Relaxed structures from a DFT study of these cases:
- a Ga dangling bond (backed by three As) with added F near the interface of Al2O3 on In0.5Ga0.5As(110)
- a Ga dangling bond (backed by three As) near the interface of Al2O3 on In0.5Ga0.5As(110)

They can include metastable forms and reference structures, such as a clean host or a free molecule. Learned potentials proposed many of the starting structures, and made any amorphous part.

A periodic cell (Al60As54FGa30H3In24O90), relaxed in HSE06:
262
Lattice="11.849 0 0 0 12.4576 0 0.4713 -0.3127 30.4117" pbc="T T T"
As 1.675 4.139 0.15
As 1.646 8.226 0.192
As 7.366 8.254 0.191
As 1.654 12.449 0.31
As 7.821 4.129 0.432
Ga 3.123 6.196 0.493
Ga 9.082 1.896 0.64
Ga 8.906 6.445 0.659
Ga 8.956 10.012 0.73
Ga 2.751 10.3 0.803
As 7.764 12.269 0.835
Ga 2.796 2.109 0.858
H 8.591 12.283 2.107
In 0.251 4.131 2.354
In 0.299 8.217 2.437
In 6.143 4.168 2.504
In 6.082 8.215 2.477
In 0.194 12.364 2.488
As 10.515 2.034 2.617
As 4.491 2.12 2.625
As 4.469 6.167 2.588
As 10.464 6.198 2.552
As 10.481 10.243 2.636
As 4.434 10.263 2.594
In 5.869 12.4 2.696
Ga 9.036 2.025 4.637
As 1.72 4.124 4.573
As 7.695 4.112 4.618
Ga 9.07 6.191 4.628
As 1.767 8.223 4.617
As 7.666 8.248 4.584
As 1.756 12.405 4.615
Ga 3.095 2.061 4.689
Ga 3.155 6.16 4.659
Ga 3.099 10.313 4.675
Ga 9.029 10.321 4.65
As 7.634 12.407 4.662
In 0.16 -0.038 6.685
As 4.485 2.041 6.748
As 10.406 2.026 6.708
In 0.15 4.105 6.665
In 6.101 4.105 6.707
As 4.501 6.171 6.726
As 10.41 6.18 6.715
In 6.094 8.245 6.682
In 0.147 8.256 6.668
As 4.507 10.33 6.701
As 10.412 10.342 6.701
In 6.082 -0.035 6.767
Ga 3.113 10.339 8.734
As 1.751 -0.036 8.768
As 7.686 -0.032 8.828
Ga 9.057 2.039 8.795
Ga 3.109 2.05 8.815
As 1.732 4.115 8.767
As 7.686 4.107 8.798
Ga 3.106 6.188 8.763
Ga 9.054 6.186 8.797
As 1.738 8.267 8.753
As 7.693 8.261 8.764
Ga 9.05 10.347 8.767
In 12.011 -0.029 10.848
As 4.498 6.184 10.806
In 6.095 8.249 10.834
In 12.008 8.277 10.845
As 4.529 10.344 10.751
As 10.405 10.352 10.832
In 6.079 -0.009 10.898
As 4.48 2.049 10.9
As 10.415 2.049 10.877
In 0.173 4.11 10.875
In 6.094 4.114 10.881
As 10.425 6.187 10.882
Ga 3.189 10.342 12.792
Ga 8.961 10.374 12.842
As 1.788 -0.064 12.913
Ga 9.025 2.064 12.944
As 1.798 4.113 12.941
Ga 3.152 6.19 12.861
As 1.794 8.277 12.894
As 7.654 8.255 12.938
As 7.638 0.018 12.995
Ga 3.152 2.027 13.007
As 7.655 4.146 12.994
Ga 9.056 6.21 12.96
In 11.857 -0.073 14.831
As 4.705 10.438 14.752
In 12.01 8.374 14.945
As 10.305 10.313 14.865
As 10.476 2.089 14.966
In 12.075 4.129 15.021
As 4.427 6.183 14.97
As 10.493 6.217 15.018
In 6.061 8.216 15.032
In 6.051 4.105 15.097
As 4.485 2.031 15.152
In 6.304 0.069 15.293
Ga 2.998 10.453 16.424
Ga 2.669 6.478 16.685
As 1.623 -0.022 16.891
Ga 8.95 10.284 16.934
Ga 2.833 2.095 17.03
As 7.933 3.869 16.967
Ga 9.046 6.052 17.02
As 1.544 8.609 17.133
As 7.604 8.09 17.165
Ga 9.607 1.811 17.294
As 1.494 4.304 17.308
As 7.849 0.013 17.427
F 4.533 11.029 17.849
H 7.124 4.028 18.235
O 10.324 9.98 18.31
O 3.555 6.614 18.358
O 10.82 2.826 18.46
O 3.364 1.469 18.893
O 9.959 5.552 18.87
O 10.48 0.479 19.031
Al 11.321 4.443 19.123
O 4.963 4.05 19.159
Al 2.056 0.14 19.279
Al 10.95 11.333 19.253
Al 3.772 5.264 19.429
O 5.121 8.995 19.446
Al 4.81 10.738 19.528
Al 3.828 7.825 19.613
Al 7.006 8.431 19.617
Al 9.704 9.099 19.742
O 8.008 9.869 19.662
O 0.763 11.179 19.762
O 8.726 7.655 19.891
Al 11.146 1.817 19.974
Al 3.997 2.672 20.015
O 3.179 11.252 20.069
O 6.221 11.568 20.056
O 2.747 4.072 20.245
O 1.085 1.362 20.277
Al 8.972 6.021 20.269
O 5.906 2.276 20.423
Al 6.216 3.993 20.425
O 0.68 5.688 20.419
O 2.257 8.347 20.352
O 7.324 5.365 20.541
O 4.485 6.482 20.543
Al 1.901 10.106 20.541
O 10.903 3.594 20.746
O 11.254 8.519 20.674
Al 6.261 0.65 20.804
O 10.03 10.712 20.778
Al 8.012 11.167 20.776
Al 0.759 7.384 20.92
O 7.997 0.491 21.126
O 6.619 7.946 21.357
Al 1.633 4.606 21.511
Al 5.905 6.311 21.613
O 10.629 1.175 21.687
O 3.517 2.133 21.688
Al 1.828 1.777 21.813
O 5.42 4.49 21.93
O 9.799 5.914 21.884
Al 11.167 9.93 21.979
O 5.201 0.408 22.115
O 1.18 9.954 22.15
Al 8.972 1.376 22.243
O 4.836 10.107 22.234
Al 10.177 4.177 22.259
O 7.679 10.449 22.387
O 1.105 3.193 22.528
Al 6.317 9.255 22.528
O 8.712 3.115 22.615
O 2.593 5.435 22.726
O 0.544 7.061 22.719
O 1.379 0.489 22.96
Al 4.787 1.954 23.022
Al 10.605 7.136 23.014
Al 11.434 0.407 23.06
O 5.159 6.58 23.173
O 10.409 8.864 23.188
Al 4.732 11.551 23.219
O 11.02 11.223 23.294
Al 4.29 5.02 23.353
O 8.899 0.398 23.715
O 11.1 4.361 23.733
Al 1.942 9.672 23.726
O 6.421 1.959 23.902
Al 1.946 6.616 23.931
O 2.859 8.185 23.861
Al 7.907 11.339 23.937
Al 7.567 3.284 24.124
O 4.239 3.406 24.054
O 4.073 0.746 24.206
O 6.155 8.672 24.182
O 3.097 10.972 24.174
O 6.223 11.674 24.208
Al 0.436 2.958 24.311
O 11.132 1.539 24.366
Al 4.513 7.66 24.395
Al 2.327 0.495 24.489
O 10.102 6.69 24.63
Al 10.694 10.029 24.602
O 6.909 4.739 24.667
O 3.571 6.019 24.909
O 0.665 9.672 24.918
O 2.021 2.189 24.953
O 8.847 10.263 24.955
Al 9.451 1.247 25.234
Al 5.968 0.655 25.269
Al 11.213 5.314 25.267
O 8.791 2.896 25.357
O 0.881 6.378 25.396
Al 3.656 2.732 25.568
O 12.067 3.818 25.862
Al 6.538 8.477 25.897
O 7.691 0.466 25.97
Al 3.282 11.034 26.013
O 2.017 -0.195 26.086
O 7.505 6.981 26.099
O 4.8 8.168 26.121
Al 9.251 7.008 26.16
Al 6.822 5.286 26.3
O 4.897 11.44 26.324
O 4.999 1.789 26.36
O 10.749 10.308 26.381
Al 3.755 5.585 26.631
O 2.969 3.957 26.723
O 10.177 5.626 26.762
O 2.493 9.695 26.837
Al 0.63 9.935 26.774
Al 8.959 10.082 26.78
O 10.06 1.395 26.877
O 7.116 9.792 26.92
O 5.342 5.42 27.082
Al 1.162 6.8 27.141
Al 8.954 3.021 27.158
Al 1.304 3.649 27.25
O 9.432 8.353 27.278
O 2.879 6.942 27.428
O 7.697 4.272 27.493
Al 3.718 8.547 27.508
O 12.131 8.258 27.584
Al 7.892 0.318 27.728
Al 5.736 10.703 27.689
O 0.922 1.967 27.84
Al 1.736 0.31 27.851
O 0.724 5.25 27.948
O 0.476 11.441 27.978
O 9.048 11.446 27.979
Al 4.945 1.184 28.092
Al 11.06 1.837 28.232
O 6.262 -0.155 28.305
O 3.375 0.538 28.267
O 8.026 1.961 28.29
O 10.377 3.486 28.312
Al 10.839 5.185 28.342
O 4.718 9.553 28.485
Al 10.644 8.234 28.611
Al 10.696 11.462 28.776
Al 6.934 3.286 28.867
O 5.42 2.528 29.059
O 10.498 6.584 29.344
O 10.678 0.693 29.497
O 10.565 9.792 29.484
H 4.679 5.892 29.766

A periodic cell (Al60As54FGa30H4In24O90, charge -1), relaxed in r2SCAN:
263
Lattice="11.849 0 0 0 12.4576 0 0.4713 -0.3127 30.4117" pbc="T T T"
As 1.661 4.142 0.088
As 1.63 8.263 0.142
As 7.358 8.274 0.166
As 1.63 0.008 0.287
As 7.812 4.161 0.431
Ga 3.1 6.219 0.452
Ga 9.054 1.917 0.663
Ga 8.892 6.47 0.675
Ga 8.927 10.039 0.731
Ga 2.768 2.12 0.842
Ga 2.735 10.325 0.789
As 7.714 12.294 0.776
H 8.521 12.303 2.059
In 0.225 4.138 2.312
In 0.275 8.249 2.404
In 6.032 8.223 2.445
In 6.09 4.193 2.488
In 0.167 12.378 2.483
As 10.482 2.047 2.622
As 4.453 2.128 2.603
As 4.405 6.184 2.557
As 10.443 6.217 2.555
As 4.402 10.288 2.58
As 10.44 10.263 2.631
In 5.85 12.418 2.689
As 1.692 4.1 4.515
As 1.718 -0.046 4.618
As 7.653 4.106 4.593
Ga 8.998 6.202 4.626
As 1.743 8.267 4.567
As 7.621 8.271 4.552
As 7.606 -0.04 4.661
Ga 9.011 2.033 4.664
Ga 3.054 2.058 4.675
Ga 3.086 6.169 4.675
Ga 3.065 10.332 4.67
Ga 9.002 10.331 4.669
In 11.932 -0.04 6.686
As 4.433 2.046 6.748
As 10.394 2.078 6.709
In 6.081 4.097 6.71
In 0.182 4.215 6.669
As 4.511 6.171 6.683
As 10.286 6.184 6.708
In 0.179 8.153 6.676
In 6.074 8.255 6.681
As 4.457 10.329 6.713
As 10.394 10.293 6.697
In 6.033 -0.033 6.768
F 1.525 6.169 6.81
Ga 2.887 6.18 8.544
Ga 9.016 10.342 8.748
As 1.703 -0.046 8.767
As 7.651 -0.038 8.826
Ga 3.071 2.011 8.844
Ga 9.023 2.033 8.78
As 1.681 4.019 8.827
As 7.636 4.088 8.825
Ga 8.974 6.181 8.793
As 1.692 8.349 8.81
As 7.64 8.27 8.788
Ga 3.085 10.363 8.781
As 4.373 6.169 10.71
In 6.006 8.198 10.844
As 4.493 10.338 10.803
As 10.342 10.346 10.839
In 6.058 -0.027 10.915
In 11.969 -0.044 10.86
As 4.448 2.021 10.916
As 10.348 2.023 10.891
In 6.002 4.138 10.889
In 11.965 4.079 10.913
As 10.376 6.174 10.872
In 11.959 8.28 10.882
Ga 3.135 6.178 12.821
Ga 8.903 10.355 12.844
As 1.752 -0.083 12.928
Ga 8.995 6.176 12.941
As 7.602 8.23 12.939
As 1.76 8.257 12.921
Ga 3.154 10.327 12.854
As 7.587 -0.009 13.033
Ga 3.107 2.006 13.007
Ga 8.968 2.038 12.956
As 1.77 4.101 12.964
As 7.594 4.119 12.999
In 11.844 -0.108 14.862
As 10.262 10.289 14.856
As 4.569 10.393 14.879
As 10.454 2.061 14.96
In 12.05 4.109 15.044
As 4.369 6.169 14.965
As 10.434 6.177 14.991
In 6.001 8.215 15.031
In 11.953 8.331 14.952
In 5.991 4.092 15.109
As 4.446 1.999 15.159
In 6.227 -0.005 15.322
Ga 2.618 6.464 16.686
Ga 3.023 10.324 16.746
As 1.595 -0.086 16.933
Ga 8.925 10.276 16.923
Ga 2.798 2.029 17.02
As 7.908 3.858 16.979
Ga 9.021 6.04 16.998
As 7.571 8.071 17.167
As 1.387 8.492 17.168
Ga 9.56 1.819 17.261
As 1.502 4.262 17.337
As 7.821 -0.004 17.451
H 3.987 10.461 17.998
H 7.179 3.981 18.303
O 3.597 6.628 18.326
O 10.334 9.972 18.287
O 10.796 2.795 18.449
O 3.405 1.433 18.909
O 9.978 5.529 18.86
O 10.462 0.457 19.07
O 4.981 4.047 19.142
Al 11.333 4.409 19.076
Al 10.989 11.325 19.205
Al 2.105 0.129 19.293
Al 3.786 5.265 19.396
Al 3.866 7.829 19.581
Al 7.043 8.424 19.613
O 5.164 9.01 19.579
Al 9.743 9.085 19.723
O 8.049 9.854 19.683
O 0.794 11.161 19.74
O 8.766 7.643 19.887
Al 11.163 1.799 19.962
Al 4.025 2.665 20.001
O 6.269 11.546 20.071
O 2.781 4.064 20.244
O 1.108 1.348 20.28
Al 9.006 6.008 20.257
Al 4.855 10.597 20.327
O 3.201 11.269 20.263
O 5.939 2.281 20.423
Al 6.245 3.998 20.396
O 0.724 5.693 20.429
O 2.307 8.351 20.364
O 7.351 5.37 20.543
O 4.519 6.477 20.527
Al 1.89 10.092 20.545
O 10.949 3.589 20.736
O 11.292 8.524 20.668
Al 6.316 0.655 20.764
O 10.069 10.719 20.767
Al 8.105 11.18 20.762
Al 0.795 7.381 20.907
O 8.046 0.505 21.118
O 6.694 7.928 21.391
Al 1.664 4.598 21.504
Al 5.936 6.302 21.61
O 10.674 1.183 21.704
O 3.549 2.129 21.689
Al 1.857 1.769 21.808
O 5.448 4.481 21.924
O 9.833 5.91 21.879
Al 11.18 9.933 21.974
O 5.241 0.393 22.083
O 4.974 10.165 22.104
Al 9.014 1.388 22.238
Al 10.223 4.177 22.249
O 1.189 9.948 22.161
O 7.759 10.463 22.393
O 1.139 3.184 22.537
Al 6.453 9.236 22.546
O 8.749 3.124 22.61
O 2.625 5.423 22.729
O 0.572 7.069 22.722
O 1.42 0.48 22.973
Al 4.825 1.955 23.006
Al 10.631 7.134 23.009
Al 11.472 0.405 23.071
O 5.197 6.578 23.181
O 10.417 8.862 23.178
Al 4.756 11.585 23.24
Al 4.324 5.011 23.347
O 11.034 11.224 23.299
O 8.94 0.416 23.719
O 11.132 4.365 23.74
Al 1.966 9.649 23.724
O 2.894 8.166 23.832
O 6.454 1.946 23.893
Al 1.963 6.605 23.925
Al 7.956 11.363 23.948
Al 7.599 3.282 24.111
O 4.279 3.401 24.06
O 3.209 10.878 24.145
O 4.095 0.716 24.171
O 6.134 8.723 24.183
O 6.258 11.665 24.19
Al 0.472 2.977 24.326
O 11.186 1.538 24.386
Al 4.527 7.636 24.413
Al 2.349 0.547 24.502
O 6.939 4.745 24.646
O 10.129 6.699 24.632
Al 10.713 10.018 24.597
O 3.596 6.013 24.919
O 0.694 9.661 24.913
O 2.069 2.222 24.969
O 8.857 10.247 24.954
Al 9.503 1.257 25.24
Al 5.997 0.638 25.285
Al 11.237 5.32 25.281
O 8.824 2.901 25.351
O 0.906 6.388 25.398
Al 3.695 2.779 25.596
O 12.102 3.828 25.884
Al 6.554 8.505 25.903
O 7.722 0.449 25.966
Al 3.331 11.019 25.987
O 2.053 -0.216 26.055
O 7.526 7.008 26.069
O 4.821 8.171 26.134
Al 9.277 7.025 26.164
O 5.029 1.8 26.344
Al 6.858 5.304 26.278
O 4.943 11.467 26.307
O 10.771 10.318 26.363
Al 3.779 5.599 26.652
O 2.992 3.977 26.755
O 10.192 5.634 26.77
O 2.523 9.7 26.828
Al 0.652 9.943 26.77
Al 8.985 10.094 26.786
O 10.085 1.402 26.889
O 7.137 9.816 26.926
O 5.377 5.423 27.063
Al 1.18 6.818 27.147
Al 8.99 3.046 27.155
Al 1.326 3.663 27.303
O 9.453 8.367 27.286
O 2.9 6.955 27.432
O 7.74 4.31 27.476
Al 3.736 8.558 27.533
O 12.143 8.275 27.577
Al 7.931 0.338 27.734
Al 5.764 10.735 27.698
O 0.946 1.954 27.826
Al 1.763 0.301 27.856
O 0.735 5.28 27.957
O 0.496 11.439 27.963
O 9.08 11.458 27.98
Al 4.975 1.216 28.093
O 3.411 0.546 28.23
O 6.29 -0.122 28.303
Al 11.089 1.841 28.251
O 8.036 1.992 28.268
O 10.411 3.495 28.315
Al 10.851 5.203 28.364
O 4.741 9.586 28.484
Al 10.665 8.25 28.63
Al 10.726 11.473 28.8
Al 6.957 3.33 28.858
O 5.432 2.584 29.029
O 10.512 6.605 29.354
O 10.701 0.695 29.507
O 10.586 9.807 29.494
H 4.623 5.918 29.696

A periodic cell (Al60As54FGa30H4In24O90, charge +1), relaxed in r2SCAN:
263
Lattice="11.849 0 0 0 12.4576 0 0.4713 -0.3127 30.4117" pbc="T T T"
As 1.668 4.139 0.12
As 1.638 8.236 0.158
As 7.356 8.268 0.151
As 1.644 -0.003 0.281
As 7.816 4.149 0.42
Ga 3.106 6.2 0.466
Ga 9.071 1.907 0.628
Ga 8.893 6.462 0.639
Ga 8.931 10.033 0.708
Ga 2.783 2.11 0.831
Ga 2.74 10.311 0.764
As 7.73 12.288 0.787
H 8.545 12.3 2.064
In 0.236 4.132 2.323
In 0.284 8.222 2.401
In 6.042 8.233 2.421
In 6.124 4.17 2.48
As 10.444 6.203 2.53
In 0.179 12.363 2.458
As 10.5 2.035 2.61
As 4.46 2.129 2.617
As 4.443 6.17 2.566
As 10.461 10.245 2.612
As 4.403 10.277 2.569
In 5.851 12.411 2.674
As 7.625 8.273 4.529
Ga 9.03 2.022 4.632
As 1.716 4.116 4.558
As 7.677 4.105 4.601
Ga 3.136 6.161 4.637
Ga 8.999 6.221 4.566
As 1.752 8.218 4.591
Ga 9.022 10.318 4.623
As 1.743 12.383 4.592
As 7.636 12.401 4.632
Ga 3.063 2.027 4.677
Ga 3.093 10.297 4.661
In 11.83 4.208 6.504
In 0.116 8.279 6.626
In 0.166 -0.04 6.667
As 4.507 1.991 6.713
As 10.401 2.028 6.716
In 6.109 4.084 6.713
As 4.497 6.146 6.696
As 10.283 6.273 6.666
In 6.096 8.228 6.654
As 4.488 10.293 6.695
As 10.381 10.363 6.689
In 6.109 12.362 6.741
As 1.673 8.211 8.748
Ga 3.126 10.2 8.75
As 7.677 -0.044 8.83
Ga 3.375 1.531 8.822
Ga 9.047 2.028 8.802
F 1.94 2.868 8.764
As 7.685 4.095 8.8
As 1.307 4.67 8.764
Ga 8.999 6.203 8.8
Ga 3.184 6.263 8.759
As 7.656 8.272 8.764
Ga 9.038 10.341 8.766
As 1.73 12.209 8.774
As 4.49 6.146 10.823
As 4.499 10.294 10.788
As 10.369 10.357 10.836
In 6.096 -0.083 10.931
In 12.011 -0.044 10.881
As 4.494 1.987 10.933
As 10.394 2.029 10.883
In 6.092 4.076 10.879
As 10.297 6.262 10.925
In 6.086 8.223 10.863
In 11.975 8.286 10.885
In 11.85 4.189 11.034
As 1.769 -0.112 12.94
As 1.783 4.082 12.947
Ga 3.123 6.168 12.875
As 1.769 8.246 12.912
Ga 3.178 10.303 12.859
Ga 8.936 10.348 12.861
As 7.619 -0.021 13.033
Ga 3.109 1.97 13.026
Ga 9.003 2.027 12.979
As 7.612 4.101 13.015
Ga 8.957 6.195 13.009
As 7.602 8.251 12.983
In 11.854 -0.12 14.881
As 10.278 10.279 14.864
As 4.573 10.396 14.874
As 10.46 2.041 14.989
As 4.389 6.158 14.98
As 10.434 6.16 15.006
In 11.949 8.312 14.951
In 6.017 4.08 15.141
In 12.051 4.09 15.051
In 5.991 8.223 15.069
As 4.453 2.002 15.152
In 6.23 -0.005 15.315
Ga 2.622 6.459 16.692
Ga 3.02 10.328 16.739
As 1.612 -0.079 16.924
Ga 8.914 10.261 16.925
Ga 2.8 2.041 17.025
As 7.93 3.823 16.993
Ga 9.02 6.016 17.026
As 1.392 8.492 17.147
As 7.574 8.059 17.173
Ga 9.617 1.746 17.338
As 1.508 4.269 17.322
As 7.809 -0.025 17.435
H 3.996 10.449 17.976
H 7.145 3.988 18.278
O 3.592 6.637 18.329
O 10.326 9.99 18.279
O 10.831 2.826 18.456
O 3.399 1.45 18.895
O 9.973 5.545 18.857
O 10.468 0.495 19.013
O 4.982 4.061 19.14
Al 11.346 4.446 19.107
Al 10.974 11.346 19.2
Al 2.102 0.138 19.291
Al 3.794 5.281 19.407
Al 3.859 7.843 19.584
Al 7.034 8.438 19.618
O 5.158 9.023 19.574
Al 9.735 9.1 19.718
O 8.043 9.869 19.678
O 0.783 11.182 19.725
O 8.758 7.657 19.873
Al 11.17 1.826 19.968
Al 4.021 2.679 19.994
O 6.26 11.559 20.066
O 2.772 4.081 20.232
O 3.191 11.274 20.244
O 1.105 1.36 20.273
Al 8.993 6.024 20.256
O 2.288 8.36 20.346
Al 4.848 10.608 20.33
O 5.931 2.29 20.415
Al 6.242 4.006 20.401
O 0.698 5.691 20.405
O 7.343 5.381 20.535
O 4.515 6.496 20.531
Al 1.873 10.104 20.534
O 10.935 3.602 20.745
O 11.28 8.54 20.657
Al 6.306 0.666 20.766
O 10.064 10.747 20.755
Al 8.089 11.19 20.765
Al 0.777 7.388 20.893
O 8.04 0.518 21.104
O 6.691 7.941 21.39
Al 1.655 4.608 21.498
Al 5.933 6.314 21.613
O 10.662 1.18 21.683
O 3.544 2.141 21.678
Al 1.855 1.779 21.804
O 5.442 4.492 21.922
O 9.818 5.927 21.873
Al 11.167 9.949 21.971
O 5.231 0.402 22.082
O 4.965 10.175 22.102
Al 9.004 1.398 22.231
Al 10.199 4.194 22.249
O 1.176 9.963 22.151
O 7.749 10.475 22.393
O 1.133 3.195 22.528
Al 6.445 9.247 22.548
O 8.734 3.133 22.607
O 2.617 5.436 22.718
O 0.559 7.073 22.705
O 1.41 0.491 22.964
Al 4.814 1.965 23.003
Al 10.618 7.147 23.003
Al 11.462 0.414 23.059
O 5.191 6.589 23.18
O 10.407 8.875 23.172
Al 4.746 11.594 23.24
Al 4.317 5.023 23.345
O 11.022 11.236 23.298
O 8.926 0.428 23.713
O 11.122 4.381 23.727
Al 1.952 9.658 23.714
O 2.88 8.177 23.825
O 6.441 1.955 23.893
Al 1.953 6.615 23.915
Al 7.944 11.375 23.951
Al 7.584 3.293 24.111
O 4.265 3.41 24.052
O 3.196 10.887 24.136
O 4.082 0.728 24.169
O 6.123 8.735 24.183
O 6.244 11.674 24.195
Al 0.458 2.989 24.308
O 11.171 1.552 24.368
Al 4.516 7.648 24.407
Al 2.338 0.56 24.493
O 10.115 6.711 24.625
Al 10.702 10.03 24.597
O 6.916 4.749 24.652
O 3.587 6.024 24.915
O 0.682 9.672 24.909
O 2.052 2.232 24.97
O 8.848 10.258 24.957
Al 9.496 1.269 25.23
Al 5.992 0.656 25.278
O 8.812 2.911 25.349
Al 11.222 5.333 25.267
O 0.895 6.394 25.39
Al 3.687 2.785 25.588
O 12.077 3.836 25.868
Al 6.543 8.512 25.9
O 2.045 -0.207 26.045
O 7.71 0.457 25.963
Al 3.317 11.02 25.973
O 7.512 7.013 26.071
O 4.809 8.18 26.131
Al 9.262 7.032 26.156
O 5.017 1.805 26.347
Al 6.84 5.312 26.283
O 4.921 11.467 26.317
O 10.761 10.322 26.372
Al 3.773 5.609 26.646
O 2.985 3.986 26.746
O 10.184 5.646 26.764
O 2.51 9.706 26.826
Al 0.644 9.947 26.765
Al 8.97 10.099 26.786
O 10.079 1.408 26.881
O 7.123 9.819 26.932
O 5.365 5.433 27.082
Al 1.174 6.818 27.137
Al 8.974 3.049 27.151
Al 1.315 3.669 27.259
O 9.44 8.37 27.286
O 2.891 6.96 27.438
O 7.723 4.31 27.48
Al 3.727 8.564 27.523
O 12.141 8.276 27.58
Al 7.91 0.338 27.729
Al 5.745 10.733 27.703
Al 1.752 0.32 27.819
O 0.938 1.974 27.822
O 0.734 5.273 27.951
O 0.491 11.458 27.96
O 9.066 11.465 27.983
Al 4.958 1.215 28.091
O 3.386 0.563 28.246
Al 11.08 1.853 28.239
O 6.273 -0.123 28.309
O 8.026 1.991 28.27
O 10.393 3.502 28.317
Al 10.848 5.204 28.348
O 4.72 9.585 28.499
Al 10.658 8.252 28.615
Al 6.938 3.325 28.848
Al 10.716 11.48 28.779
O 5.417 2.573 29.047
O 10.506 6.603 29.352
O 10.693 0.709 29.505
O 10.581 9.811 29.488
H 4.666 5.897 29.749
